Relaxed structures from a DFT study of the midpoint of the slip by 1/2[1-11] on (110) in a random bcc Mo0.667Re0.333 alloy

They can include metastable forms and reference structures, such as a clean host or a free molecule. Learned potentials proposed many of the starting structures, and made any amorphous part.

The alloy (Mo48Re24), relaxed in r2SCAN with the slip held at 50% of its length:
72
Lattice="7.2306 -5.1128 0 1.8076 10.2256 0 0.4519 -1.2782 13.4174" pbc="T T T"
Mo 5.416 -3.83 1.071
Re 1.793 -1.302 1.104
Mo 4.526 -1.291 1.104
Re 7.216 -1.268 1.064
Re 0.898 1.306 1.093
Mo 3.604 1.267 1.128
Mo 6.337 1.283 1.119
Re 2.702 3.818 1.096
Mo 5.426 3.831 1.112
Mo 8.148 3.858 1.114
Mo 1.816 6.391 1.141
Mo 4.52 6.373 1.145
Mo 7.242 -5.135 3.289
Re 6.339 -2.566 3.295
Mo 3.608 -2.542 3.329
Mo 2.701 0.011 3.336
Mo 5.424 0.004 3.314
Mo 8.134 -0.022 3.302
Mo 1.8 2.542 3.323
Mo 4.518 2.578 3.315
Re 7.224 2.558 3.308
Mo 3.616 5.105 3.34
Re 6.349 5.133 3.331
Re 2.702 7.663 3.37
Mo 5.416 -3.859 5.519
Mo 4.546 -1.28 5.543
Mo 7.225 -1.277 5.532
Re 0.876 1.29 5.534
Mo 6.343 1.29 5.527
Mo 2.694 3.824 5.544
Re 5.418 3.797 5.52
Re 8.136 3.862 5.534
Mo 1.803 6.408 5.542
Mo 1.819 -1.247 5.561
Re 3.63 1.282 5.561
Mo 4.525 6.381 5.559
Re 6.324 -2.561 7.75
Mo 1.801 2.532 7.745
Re 7.215 2.553 7.744
Mo 3.606 5.085 7.734
Re 6.349 5.117 7.716
Mo 2.687 7.68 7.732
Re 7.25 -5.125 7.762
Mo 3.616 -2.543 7.751
Mo 2.726 0.005 7.772
Mo 5.438 0.01 7.772
Mo 8.12 -0.02 7.771
Mo 4.534 2.574 7.774
Re 5.406 -3.861 9.883
Re 7.217 -1.306 9.944
Re 0.895 1.322 9.921
Mo 5.453 3.807 9.939
Re 8.13 3.888 9.889
Mo 1.798 6.429 9.925
Mo 4.501 6.368 9.875
Mo 4.534 -1.353 10.02
Mo 1.802 -1.242 10.014
Mo 3.629 1.304 9.959
Mo 6.346 1.267 10.012
Mo 2.717 3.846 10.024
Mo 6.753 -3.874 12.254
Mo 4.081 -3.753 12.281
Re 5.874 -1.184 12.323
Mo 2.256 1.278 12.28
Mo 1.36 3.792 12.333
Mo 6.747 3.807 12.284
Mo 3.194 6.35 12.323
Mo 2.255 8.889 12.3
Re 3.152 -1.231 12.429
Re 4.946 1.256 12.387
Mo 7.699 1.261 12.376
Re 4.088 3.876 12.383

The alloy (Mo48Re24), relaxed in r2SCAN with the slip held at 50% of its length:
72
Lattice="7.2305 -5.1128 0 1.8076 10.2255 0 -1.3557 0 13.4185" pbc="T T T"
Re 7.644 1.239 1.211
Mo 5.042 1.272 1.219
Mo 4.052 3.783 1.174
Mo 1.414 3.867 1.223
Re 2.229 8.944 1.245
Mo 6.755 -3.801 1.285
Mo 5.842 -1.295 1.338
Mo 3.142 -1.234 1.313
Mo 2.192 1.234 1.332
Re 6.855 3.85 1.32
Mo 5.823 6.38 1.25
Re 3.21 6.465 1.333
Mo 5.875 2.562 3.441
Mo 2.26 5.116 3.428
Re 1.362 7.665 3.44
Mo 4.97 -2.552 3.492
Re 1.309 -0.021 3.496
Re 4.058 0.026 3.507
Mo 6.796 0.017 3.468
Mo 3.153 2.533 3.451
Re 0.452 2.571 3.495
Mo 4.972 5.089 3.459
Mo 7.675 5.134 3.476
Mo 4.072 7.685 3.493
Re 6.802 3.83 5.643
Re 6.769 -3.854 5.673
Mo 3.169 -1.278 5.695
Mo 5.869 -1.278 5.682
Re 2.276 1.291 5.684
Mo 4.988 1.303 5.689
Mo 7.681 1.268 5.677
Mo 1.346 3.819 5.695
Mo 4.056 3.837 5.673
Mo 3.152 6.385 5.666
Re 5.858 6.378 5.695
Mo 2.264 8.946 5.712
Re 4.987 -2.586 7.88
Mo 1.336 0 7.885
Re 4.057 0.005 7.871
Mo 6.755 -0.003 7.92
Re 0.481 2.567 7.872
Mo 3.182 2.559 7.922
Mo 5.885 2.567 7.905
Re 2.27 5.124 7.921
Mo 4.99 5.109 7.894
Mo 7.697 5.116 7.925
Mo 1.338 7.665 7.896
Mo 4.064 7.658 7.919
Mo 3.197 -1.26 10.081
Mo 5.893 -1.289 10.088
Mo 2.25 1.248 10.077
Re -0.457 1.268 10.109
Re 4.989 1.312 10.122
Mo 1.343 3.819 10.1
Mo 4.065 3.841 10.142
Re 6.768 3.828 10.133
Mo 0.466 6.399 10.125
Mo 3.154 6.399 10.127
Mo 5.875 6.393 10.12
Re 2.262 8.929 10.135
Re 6.769 -0.005 12.212
Re 3.141 2.513 12.194
Mo 5.001 -2.562 12.306
Mo 1.373 -0.002 12.296
Mo 4.097 -0.006 12.313
Mo 0.507 2.559 12.342
Mo 4.922 5.076 12.332
Mo 7.688 5.112 12.303
Re 1.274 7.673 12.327
Mo 4.094 7.715 12.314
Re 5.88 2.551 12.413
Mo 2.248 5.155 12.407

The alloy (Mo48Re24), relaxed in r2SCAN with the slip held at 50% of its length:
72
Lattice="7.2305 -5.1128 0 1.8076 10.2255 0 0.4519 -1.2782 13.4176" pbc="T T T"
Mo 6.313 1.277 1.027
Mo 2.69 3.864 1.024
Mo 5.444 -3.851 1.091
Mo 7.239 -1.255 1.134
Re 1.823 -1.24 1.059
Mo 3.611 1.245 1.121
Re 8.121 3.802 1.077
Mo 5.401 3.877 1.094
Re 4.488 6.335 1.062
Re 1.808 6.479 1.148
Mo 4.51 -1.31 1.225
Mo 0.946 1.254 1.199
Mo 4.944 1.251 3.45
Mo 7.684 1.259 3.443
Mo 5.844 6.434 3.397
Mo 2.282 8.981 3.352
Mo 6.787 -3.817 3.535
Re 3.149 -1.314 3.546
Mo 1.355 3.791 3.456
Mo 4.071 3.825 3.451
Mo 6.779 3.826 3.476
Re 3.15 6.4 3.5
Re 5.861 -1.241 3.597
Re 2.275 1.318 3.602
Re 8.609 2.567 5.639
Mo 4.974 -2.569 5.705
Mo 7.677 -2.552 5.721
Re 1.323 -0.037 5.656
Re 4.073 0.015 5.698
Mo 6.81 0.026 5.688
Mo 5.866 2.544 5.683
Mo 3.167 2.554 5.706
Mo 2.267 5.107 5.669
Mo 4.967 5.112 5.677
Re 7.663 5.094 5.652
Mo 4.064 7.673 5.676
Re 6.796 -3.864 7.874
Mo 3.14 -1.277 7.878
Re 5.853 -1.266 7.86
Re 2.285 1.284 7.867
Mo 5 1.281 7.932
Mo 7.694 1.285 7.891
Mo 1.34 3.827 7.921
Re 4.077 3.842 7.905
Mo 6.805 3.836 7.891
Mo 3.147 6.387 7.883
Mo 5.871 6.38 7.9
Mo 2.265 8.951 7.911
Mo 7.684 -2.557 10.08
Mo 5 -2.543 10.086
Re 1.335 -0.005 10.105
Mo 4.059 -0.014 10.086
Re 6.801 0.008 10.144
Mo 3.149 2.533 10.129
Mo 5.872 2.552 10.122
Re 8.604 2.553 10.124
Mo 2.268 5.12 10.099
Mo 4.968 5.121 10.121
Mo 7.678 5.116 10.137
Re 4.077 7.665 10.112
Mo 6.798 -3.822 12.343
Mo 3.166 -1.286 12.313
Mo 5.868 -1.286 12.314
Mo 2.241 1.262 12.328
Re 4.962 1.266 12.314
Re 7.671 1.289 12.329
Mo 4.05 3.841 12.314
Mo 6.787 3.827 12.313
Re 1.361 3.861 12.318
Re 3.162 6.377 12.338
Mo 5.882 6.406 12.348
Mo 2.277 8.932 12.333

The alloy (Mo48Re24), relaxed in r2SCAN with the slip held at 50% of its length:
72
Lattice="7.2305 -5.1128 0 1.8076 10.2255 0 -0.4519 1.2782 13.419" pbc="T T T"
Mo 4.517 -1.281 1.123
Mo 7.251 -1.269 1.136
Mo 3.594 1.272 1.129
Mo 6.324 1.277 1.088
Mo 2.727 3.828 1.105
Mo 5.413 3.81 1.109
Re 8.149 3.855 1.125
Re 1.786 6.381 1.101
Re 4.516 6.405 1.093
Mo 7.232 6.398 1.14
Re 3.604 8.96 1.098
Mo 0.894 1.293 1.157
Re 2.723 7.685 3.21
Re 2.678 -0.027 3.266
Re 5.445 0.049 3.257
Mo 7.256 2.513 3.255
Mo 0.938 5.087 3.328
Mo 6.289 5.092 3.296
Mo 3.627 5.154 3.289
Mo 5.412 7.753 3.343
Mo 6.29 -2.542 3.432
Mo 4.501 2.496 3.376
Re 1.822 2.569 3.384
Mo 1.779 10.222 3.371
Mo 4.096 -0.03 5.588
Mo 1.345 7.695 5.617
Mo 1.385 0.045 5.699
Mo 6.762 -0.044 5.705
Re 0.473 2.582 5.658
Mo 5.898 2.629 5.707
Mo 2.238 5.081 5.726
Mo 4.955 5.109 5.711
Re 7.686 5.151 5.697
Mo 4.031 7.631 5.656
Re 4.937 -2.622 5.799
Re 3.193 2.532 5.773
Mo 6.8 -3.831 7.903
Mo 3.163 -1.279 7.888
Re 5.883 -1.286 7.867
Mo 2.253 1.273 7.866
Re 4.967 1.268 7.868
Mo 7.672 1.284 7.891
Re 1.371 3.83 7.894
Mo 4.089 3.841 7.927
Mo 6.791 3.835 7.898
Re 3.161 6.403 7.898
Mo 5.876 6.386 7.936
Mo 2.247 8.942 7.871
Mo 4.974 -2.558 10.119
Re 1.367 -0.008 10.077
Mo 4.091 0.012 10.077
Mo 6.791 0.006 10.085
Mo 3.158 2.539 10.08
Re 0.43 2.554 10.106
Re 5.888 2.571 10.104
Mo 2.244 5.098 10.11
Mo 4.969 5.103 10.148
Re 7.691 5.107 10.126
Mo 1.369 7.675 10.101
Mo 4.063 7.676 10.121
Mo 6.786 -3.847 12.326
Mo 3.167 -1.259 12.32
Mo 5.878 -1.275 12.335
Mo 2.247 1.277 12.302
Mo 4.977 1.29 12.319
Re 7.677 1.269 12.289
Mo 1.347 3.824 12.331
Re 4.056 3.824 12.306
Mo 3.153 6.398 12.343
Re 2.257 8.948 12.315
Re 6.799 3.83 12.352
Mo 5.878 6.389 12.353

The alloy (Mo48Re24), relaxed in r2SCAN with the slip held at 50% of its length:
72
Lattice="7.2305 -5.1128 0 1.8076 10.2255 0 1.3557 0 13.4266" pbc="T T T"
Mo 4.501 -1.27 1.136
Mo 7.252 -1.247 1.134
Mo 3.602 1.249 1.146
Mo 0.914 1.286 1.121
Mo 6.313 1.278 1.088
Mo 2.715 3.84 1.094
Mo 5.42 3.811 1.094
Re 8.127 3.847 1.118
Re 1.811 6.412 1.122
Re 4.516 6.393 1.098
Mo 7.239 6.403 1.11
Re 3.6 8.928 1.095
Mo 6.331 -2.531 3.316
Mo 8.14 0.025 3.332
Mo 4.503 2.542 3.326
Mo 7.225 2.543 3.306
Mo 3.618 5.104 3.319
Mo 6.316 5.106 3.294
Mo 9.049 5.099 3.293
Re 2.726 7.69 3.33
Mo 5.405 7.674 3.312
Re 2.673 0.005 3.379
Re 5.438 0.004 3.36
Re 1.797 2.562 3.367
Re 8.137 3.825 5.419
Re 7.266 6.402 5.436
Mo 4.453 -1.299 5.469
Re 0.832 1.231 5.488
Re 3.672 1.334 5.536
Mo 4.517 6.348 5.533
Mo 1.834 6.406 5.517
Mo 7.243 -1.287 5.611
Mo 6.303 1.283 5.584
Mo 2.659 3.779 5.556
Mo 5.495 3.882 5.558
Mo 3.624 8.968 5.592
Mo 4.115 -0.004 7.796
Mo 7.645 5.104 7.821
Mo 5.013 -2.589 7.872
Re 7.68 -2.585 7.875
Mo 1.435 0.043 7.939
Mo 8.596 2.587 7.868
Mo 2.231 5.096 7.914
Mo 4.033 7.641 7.921
Re 6.789 0.018 7.965
Re 3.174 2.569 7.961
Mo 5.837 2.563 7.968
Re 4.956 5.111 7.993
Mo 6.788 -3.84 10.11
Re 3.191 -1.289 10.089
Mo 5.888 -1.268 10.081
Mo 8.595 -1.284 10.1
Re 2.261 1.259 10.092
Mo 4.958 1.255 10.109
Re 7.696 1.313 10.111
Mo 4.048 3.829 10.133
Mo 6.793 3.82 10.139
Re 9.473 3.846 10.075
Mo 3.152 6.401 10.124
Mo 5.883 6.395 10.111
Mo 4.97 -2.541 12.328
Mo 7.685 -2.546 12.312
Mo 1.355 -0.025 12.323
Mo 4.059 -0.004 12.308
Mo 6.787 0.009 12.318
Mo 3.156 2.535 12.339
Re 5.863 2.549 12.302
Re 2.261 5.119 12.303
Mo 4.965 5.124 12.338
Mo 7.682 5.107 12.326
Re 4.058 7.681 12.281
Re 8.611 2.548 12.364

The alloy (Mo48Re24), relaxed in r2SCAN with the slip held at 50% of its length:
72
Lattice="7.2305 -5.1128 0 1.8076 10.2255 0 -1.3557 0 13.4184" pbc="T T T"
Mo 5.431 -3.824 1.095
Re 1.796 -1.289 1.096
Mo 4.506 -1.267 1.146
Mo 7.241 -1.256 1.123
Mo 0.916 1.286 1.139
Mo 3.601 1.257 1.127
Mo 6.316 1.276 1.095
Mo 2.714 3.843 1.078
Mo 5.43 3.812 1.068
Re 8.133 3.839 1.146
Re 1.798 6.405 1.076
Re 4.51 6.396 1.114
Mo 3.614 -2.55 3.305
Mo 0 0.001 3.304
Mo 4.502 2.539 3.307
Re 1.808 2.559 3.333
Mo 7.234 2.558 3.308
Mo 0.913 5.139 3.322
Mo 3.609 5.118 3.283
Mo 6.318 5.101 3.324
Mo 6.329 -2.553 3.358
Re 2.679 -0.009 3.395
Re 5.429 0.006 3.358
Re 2.71 7.691 3.36
Re 5.42 -3.869 5.519
Mo 7.233 -1.29 5.533
Re 3.644 1.284 5.536
Mo 2.712 3.827 5.528
Mo 5.413 3.824 5.515
Mo 1.795 6.38 5.536
Mo 4.5 6.397 5.524
Mo 1.803 -1.283 5.557
Mo 4.526 -1.276 5.556
Re 0.883 1.266 5.57
Mo 6.341 1.309 5.557
Re 8.151 3.851 5.565
Re 1.886 2.588 7.635
Mo 3.672 -2.56 7.736
Re 6.305 -2.593 7.708
Mo 2.683 -0.03 7.707
Re 5.49 0.037 7.682
Mo 7.24 2.607 7.743
Re 3.608 5.121 7.675
Mo 6.259 5.087 7.736
Mo 0.032 0.044 7.815
Mo 4.471 2.528 7.845
Mo 0.885 5.073 7.811
Mo 2.704 7.652 7.776
Mo 5.873 -1.256 9.974
Mo 2.265 1.304 10.01
Mo 3.131 -1.292 10.143
Mo 1.276 3.774 10.141
Mo 4.176 3.865 10.131
Mo 3.129 6.342 10.102
Mo 0.469 6.418 10.138
Mo 5.925 6.4 10.141
Re 2.297 8.969 10.125
Re -0.472 1.263 10.171
Re 4.914 1.26 10.166
Re 6.821 3.84 10.158
Mo 4.978 -2.534 12.34
Mo 1.344 0.009 12.324
Mo 4.068 0.005 12.309
Re 6.765 0 12.304
Mo 0.437 2.547 12.301
Re 3.147 2.539 12.303
Re 5.897 2.553 12.298
Mo 2.264 5.111 12.29
Mo 4.97 5.12 12.343
Mo 7.691 5.083 12.331
Re 1.371 7.668 12.32
Mo 4.062 7.68 12.314

The alloy (Mo48Re24), relaxed in r2SCAN with the slip held at 50% of its length:
72
Lattice="7.2305 -5.1128 0 1.8076 10.2255 0 0.4519 -1.2782 13.423" pbc="T T T"
Mo 5.449 -3.833 1.089
Mo 4.503 -1.267 1.143
Mo 7.238 -1.259 1.113
Re 1.817 -1.24 1.105
Mo 0.906 1.274 1.095
Mo 3.585 1.274 1.1
Mo 6.303 1.283 1.12
Mo 2.702 3.84 1.1
Mo 5.428 3.822 1.081
Re 8.14 3.817 1.082
Re 1.812 6.385 1.136
Re 4.51 6.382 1.124
Mo 7.231 -5.104 3.303
Mo 6.333 -2.553 3.334
Mo 3.612 -2.549 3.305
Re 5.422 0.003 3.337
Mo 8.141 0.015 3.336
Mo 4.498 2.542 3.306
Re 1.806 2.561 3.311
Mo 7.231 2.557 3.307
Mo 3.611 5.11 3.311
Mo 6.322 5.102 3.294
Re 2.708 7.691 3.321
Re 2.69 0 3.376
Re 5.401 -3.841 5.511
Mo 1.822 -1.281 5.55
Re 0.892 1.268 5.529
Re 3.635 1.298 5.546
Mo 6.34 1.293 5.545
Mo 5.415 3.837 5.545
Re 8.149 3.833 5.505
Mo 4.498 6.383 5.527
Mo 4.532 -1.285 5.558
Mo 7.231 -1.279 5.551
Mo 2.698 3.814 5.55
Mo 1.807 6.381 5.55
Mo 7.22 -5.118 7.711
Mo 3.617 -2.576 7.74
Re 6.359 -2.581 7.73
Mo 2.712 0.013 7.716
Re 5.413 0.009 7.746
Mo 6.333 5.119 7.737
Mo 8.127 -0.004 7.792
Mo 7.238 2.548 7.767
Re 1.835 2.564 7.765
Mo 4.539 2.56 7.774
Re 3.604 5.132 7.79
Mo 2.699 7.663 7.761
Mo 4.541 -1.32 9.874
Re 1.856 -1.22 9.88
Re 0.867 1.197 9.854
Re 8.14 3.838 9.903
Mo 5.436 -3.843 9.951
Mo 7.232 -1.238 9.976
Mo 3.63 1.28 9.972
Re 6.343 1.277 9.997
Mo 2.649 3.737 9.972
Mo 5.421 3.863 9.957
Mo 4.501 6.386 10.017
Mo 1.842 6.482 10.054
Mo 2.246 8.869 12.249
Mo 6.791 -3.744 12.322
Mo 3.147 -1.286 12.289
Mo 5.851 -1.26 12.327
Re 7.675 1.181 12.313
Mo 2.211 1.26 12.264
Re 4.965 1.335 12.344
Mo 4.08 3.794 12.292
Mo 6.823 3.847 12.337
Re 1.377 3.905 12.398
Mo 5.878 6.389 12.366
Re 3.179 6.377 12.467
